Relaxed structures from a DFT study of gaseous BI; name: boron monoiodide

They can include metastable forms and fragments. An ion may have rearranged or come apart. Learned potentials proposed many of the starting structures.

The neutral form of BI (1 B and 1 I atoms, singlet), relaxed in ωB97X-D3(BJ):
2
pbc="F F F"
B 0.489 -0.587 -0.734
I -0.489 0.587 0.734

The cation of BI (1 B and 1 I atoms, charge +1, doublet), relaxed in ωB97X-D3(BJ):
2
pbc="F F F"
B 0.459 -0.551 -0.664
I -0.459 0.551 0.664

The anion of BI (1 B and 1 I atoms, charge -1, doublet), relaxed in ωB97X-D3(BJ):
2
pbc="F F F"
B 0.587 -0.634 -0.811
I -0.587 0.634 0.811
